Relaxed structures from a DFT study of SiHN(CH3)2 adsorbed on W(110)

They can include metastable forms and reference structures, such as a clean host or a free molecule. Learned potentials proposed many of the starting structures, and made any amorphous part.

A slab (C2H7NSiW64), relaxed in rev-vdW-DF2 with the first 32 atoms held:
75
Lattice="10.9878 0 0 -3.6626 10.3594 0 0 0 25" pbc="T T F"
W 0 0 6
W 2.747 0 6
W 5.494 0 6
W 8.241 0 6
W -0.916 2.59 6
W 1.831 2.59 6
W 4.578 2.59 6
W 7.325 2.59 6
W -1.831 5.18 6
W 0.916 5.18 6
W 3.663 5.18 6
W 6.41 5.18 6
W -2.747 7.769 6
W 0 7.769 6
W 2.747 7.769 6
W 5.494 7.769 6
W 0.916 1.295 8.243
W 3.663 1.295 8.243
W 6.41 1.295 8.243
W 9.156 1.295 8.243
W 0 3.885 8.243
W 2.747 3.885 8.243
W 5.494 3.885 8.243
W 8.241 3.885 8.243
W -0.916 6.475 8.243
W 1.831 6.475 8.243
W 4.578 6.475 8.243
W 7.325 6.475 8.243
W -1.831 9.064 8.243
W 0.916 9.064 8.243
W 3.663 9.064 8.243
W 6.41 9.064 8.243
W 5.509 0.01 10.466
W 8.246 0 10.486
W -0.913 2.585 10.487
W 1.829 2.592 10.485
W 4.574 2.593 10.493
W 7.327 2.591 10.495
W 0.909 5.185 10.493
W 3.657 5.184 10.492
W 6.404 5.18 10.491
W 9.152 5.163 10.47
W -2.738 7.763 10.493
W -0.01 7.781 10.49
W 2.746 7.772 10.491
W 5.492 7.771 10.482
W -3.648 10.35 10.495
W -0.905 10.356 10.495
W 3.66 1.312 12.649
W 6.408 1.288 12.649
W 8.237 3.876 12.648
W 7.301 6.467 12.634
W 0.91 1.314 12.65
W 9.156 1.293 12.659
W 0.001 3.869 12.655
W 2.742 3.893 12.665
W 5.49 3.88 12.663
W -0.925 6.431 12.687
W 1.857 6.469 12.669
W 4.573 6.473 12.662
W 0.951 9.097 12.682
W 3.679 9.061 12.654
W 6.391 9.064 12.65
W -1.879 9.092 12.77
H -0.924 6.572 14.602
Si -0.233 8.069 14.584
N -1.793 8.962 15.077
H 7.995 7.222 15.309
H 2.984 0.384 15.4
H 1.225 0.526 15.707
H 7.184 8.762 15.722
C -2.852 8.207 15.777
C -1.558 10.227 15.81
H -2.581 8.066 16.839
H -1.386 10.019 16.881

A slab (C2H7NSiW64), relaxed in rev-vdW-DF2 with the first 32 atoms held:
75
Lattice="10.9878 0 0 -3.6626 10.3594 0 0 0 25" pbc="T T F"
W 0 0 6
W 2.747 0 6
W 5.494 0 6
W 8.241 0 6
W -0.916 2.59 6
W 1.831 2.59 6
W 4.578 2.59 6
W 7.325 2.59 6
W -1.831 5.18 6
W 0.916 5.18 6
W 3.663 5.18 6
W 6.41 5.18 6
W -2.747 7.769 6
W 0 7.769 6
W 2.747 7.769 6
W 5.494 7.769 6
W 0.916 1.295 8.243
W 3.663 1.295 8.243
W 6.41 1.295 8.243
W 9.156 1.295 8.243
W 0 3.885 8.243
W 2.747 3.885 8.243
W 5.494 3.885 8.243
W 8.241 3.885 8.243
W -0.916 6.475 8.243
W 1.831 6.475 8.243
W 4.578 6.475 8.243
W 7.325 6.475 8.243
W -1.831 9.064 8.243
W 0.916 9.064 8.243
W 3.663 9.064 8.243
W 6.41 9.064 8.243
W 0.013 0.018 10.466
W 1.829 2.586 10.493
W 4.583 2.585 10.491
W 7.325 2.587 10.487
W 10.067 2.599 10.49
W 0.909 5.183 10.49
W 3.649 5.16 10.46
W 6.406 5.177 10.497
W 9.145 5.187 10.494
W -0.002 7.769 10.487
W 2.747 7.766 10.498
W 5.492 7.765 10.471
W 8.232 7.775 10.496
W -0.906 10.358 10.49
W 1.842 10.351 10.493
W 4.587 10.353 10.496
W 0.926 1.309 12.639
W 2.756 3.897 12.646
W 3.671 1.297 12.658
W 6.42 1.277 12.663
W 9.148 1.32 12.651
W 0 3.894 12.658
W 5.507 3.874 12.662
W 8.236 3.891 12.664
W 4.546 6.432 12.676
W -0.934 6.479 12.664
W 1.816 6.482 12.662
W 7.318 6.461 12.704
W 3.65 9.049 12.7
W -1.805 9.065 12.651
W 0.922 9.061 12.664
W 6.438 9.105 12.696
Si 5.507 7.721 14.539
H 6.417 9.182 14.524
H 4.272 5.931 16.189
N 5.486 7.652 16.249
H 6.701 9.344 16.581
C 4.748 6.592 16.925
C 6.158 8.576 17.147
H 5.424 5.985 17.554
H 3.961 7.017 17.573
H 6.883 8.04 17.787
H 5.429 9.081 17.806

A slab (C2H7NSiW64), relaxed in rev-vdW-DF2 with the first 32 atoms held:
75
Lattice="10.9878 0 0 -3.6626 10.3594 0 0 0 25" pbc="T T F"
W 0 0 6
W 2.747 0 6
W 5.494 0 6
W 8.241 0 6
W -0.916 2.59 6
W 1.831 2.59 6
W 4.578 2.59 6
W 7.325 2.59 6
W -1.831 5.18 6
W 0.916 5.18 6
W 3.663 5.18 6
W 6.41 5.18 6
W -2.747 7.769 6
W 0 7.769 6
W 2.747 7.769 6
W 5.494 7.769 6
W 0.916 1.295 8.243
W 3.663 1.295 8.243
W 6.41 1.295 8.243
W 9.156 1.295 8.243
W 0 3.885 8.243
W 2.747 3.885 8.243
W 5.494 3.885 8.243
W 8.241 3.885 8.243
W -0.916 6.475 8.243
W 1.831 6.475 8.243
W 4.578 6.475 8.243
W 7.325 6.475 8.243
W -1.831 9.064 8.243
W 0.916 9.064 8.243
W 3.663 9.064 8.243
W 6.41 9.064 8.243
W 8.232 0.005 10.496
W 10.985 -0.001 10.487
W -0.906 2.588 10.491
W 1.842 2.581 10.494
W 4.587 2.584 10.495
W 7.338 2.608 10.466
W 0.92 5.174 10.49
W 3.662 5.178 10.486
W 6.406 5.189 10.49
W 9.154 5.176 10.493
W -0.013 7.75 10.46
W 2.744 7.769 10.498
W 5.484 7.777 10.493
W 8.234 7.772 10.491
W -0.918 10.354 10.497
W 1.827 10.357 10.472
W 8.251 3.899 12.639
W -0.908 6.487 12.646
W 0.924 1.293 12.665
W 3.654 1.288 12.707
W 6.438 1.335 12.697
W 9.182 1.295 12.652
W 0.009 3.888 12.658
W 2.756 3.87 12.665
W 5.486 3.908 12.65
W 1.843 6.461 12.663
W 4.572 6.478 12.663
W 7.324 6.483 12.657
W 0.89 9.018 12.676
W 3.651 9.042 12.696
W -1.844 9.075 12.661
W 6.389 9.068 12.663
Si 5.388 0.033 14.539
H 6.6 1.258 14.521
N 5.291 0.02 16.247
H 0.403 8.667 16.189
H 6.463 1.745 16.57
C 0.849 9.351 16.925
C 5.904 0.99 17.14
H 0.036 9.805 17.519
H 1.488 8.761 17.606
H 5.134 1.509 17.738
H 6.603 0.494 17.838

A slab (C2H7NSiW64), relaxed in rev-vdW-DF2 with the first 32 atoms held:
75
Lattice="10.9878 0 0 -3.6626 10.3594 0 0 0 25" pbc="T T F"
W 0 0 6
W 2.747 0 6
W 5.494 0 6
W 8.241 0 6
W -0.916 2.59 6
W 1.831 2.59 6
W 4.578 2.59 6
W 7.325 2.59 6
W -1.831 5.18 6
W 0.916 5.18 6
W 3.663 5.18 6
W 6.41 5.18 6
W -2.747 7.769 6
W 0 7.769 6
W 2.747 7.769 6
W 5.494 7.769 6
W 0.916 1.295 8.243
W 3.663 1.295 8.243
W 6.41 1.295 8.243
W 9.156 1.295 8.243
W 0 3.885 8.243
W 2.747 3.885 8.243
W 5.494 3.885 8.243
W 8.241 3.885 8.243
W -0.916 6.475 8.243
W 1.831 6.475 8.243
W 4.578 6.475 8.243
W 7.325 6.475 8.243
W -1.831 9.064 8.243
W 0.916 9.064 8.243
W 3.663 9.064 8.243
W 6.41 9.064 8.243
W 2.742 0.001 10.491
W 8.226 0.011 10.498
W 10.984 0.001 10.487
W 1.829 2.591 10.483
W 4.588 2.577 10.497
W 7.316 2.596 10.492
W 10.07 2.592 10.491
W -1.813 5.192 10.466
W 0.921 5.177 10.486
W 3.669 5.175 10.488
W 6.423 5.182 10.49
W 0.001 7.771 10.495
W 2.75 7.766 10.486
W 5.492 7.77 10.484
W 8.236 7.771 10.495
W 1.828 10.349 10.48
W 3.639 1.283 12.639
W -0.916 6.474 12.648
W 7.324 6.492 12.648
W 0.909 9.05 12.645
W 3.662 9.038 12.647
W 0.906 1.294 12.659
W 9.176 1.292 12.655
W 0.022 3.883 12.659
W 2.724 3.884 12.662
W 5.424 3.909 12.703
W 8.286 3.897 12.681
W 1.834 6.468 12.659
W 4.574 6.481 12.659
W -1.834 9.06 12.665
W 6.404 9.073 12.656
W 6.404 1.254 12.764
Si 6.987 3.138 14.611
H 5.452 3.804 14.614
N 6.455 1.42 15.046
H 4.38 1.87 15.249
H 8.48 0.836 15.378
H 4.854 0.2 15.698
C 5.156 1.258 15.738
H 3.607 9.916 15.661
C 7.475 0.634 15.779
H 5.239 1.573 16.794
H 7.455 0.897 16.852

A slab (C2H7NSiW64), relaxed in rev-vdW-DF2 with the first 32 atoms held:
75
Lattice="10.9878 0 0 -3.6626 10.3594 0 0 0 25" pbc="T T F"
W 0 0 6
W 2.747 0 6
W 5.494 0 6
W 8.241 0 6
W -0.916 2.59 6
W 1.831 2.59 6
W 4.578 2.59 6
W 7.325 2.59 6
W -1.831 5.18 6
W 0.916 5.18 6
W 3.663 5.18 6
W 6.41 5.18 6
W -2.747 7.769 6
W 0 7.769 6
W 2.747 7.769 6
W 5.494 7.769 6
W 0.916 1.295 8.243
W 3.663 1.295 8.243
W 6.41 1.295 8.243
W 9.156 1.295 8.243
W 0 3.885 8.243
W 2.747 3.885 8.243
W 5.494 3.885 8.243
W 8.241 3.885 8.243
W -0.916 6.475 8.243
W 1.831 6.475 8.243
W 4.578 6.475 8.243
W 7.325 6.475 8.243
W -1.831 9.064 8.243
W 0.916 9.064 8.243
W 3.663 9.064 8.243
W 6.41 9.064 8.243
W 2.744 0.002 10.494
W 5.481 0.009 10.498
W 8.232 0.001 10.492
W 1.82 2.597 10.489
W 4.574 2.592 10.494
W 7.321 2.593 10.49
W 10.067 2.579 10.486
W -1.814 5.167 10.505
W 0.926 5.185 10.49
W 3.684 5.198 10.454
W 6.419 5.178 10.484
W -2.742 7.761 10.486
W -0.004 7.772 10.491
W 2.742 7.776 10.493
W 5.494 7.771 10.49
W 7.317 10.335 10.459
W 0.875 1.22 12.631
W 2.806 3.946 12.638
W 4.574 6.472 12.637
W 6.411 9.069 12.642
W 3.637 1.313 12.718
W 6.385 1.297 12.664
W 9.13 1.295 12.653
W 5.517 3.881 12.663
W 8.234 3.883 12.671
W -0.916 6.48 12.671
W 1.823 6.496 12.653
W 7.326 6.474 12.655
W -1.822 9.045 12.665
W 0.904 9.088 12.664
W 3.662 9.064 12.666
W -0.028 3.896 12.785
Si 1.55 2.821 14.476
H 0.061 3.865 14.603
H 3.654 1.865 15.96
N 1.689 2.602 16.171
H -0.252 3.276 16.643
C 2.879 1.983 16.734
H 2.651 0.984 17.15
C 0.616 2.813 17.13
H 3.296 2.61 17.542
H 0.295 1.855 17.578
H 0.953 3.477 17.946
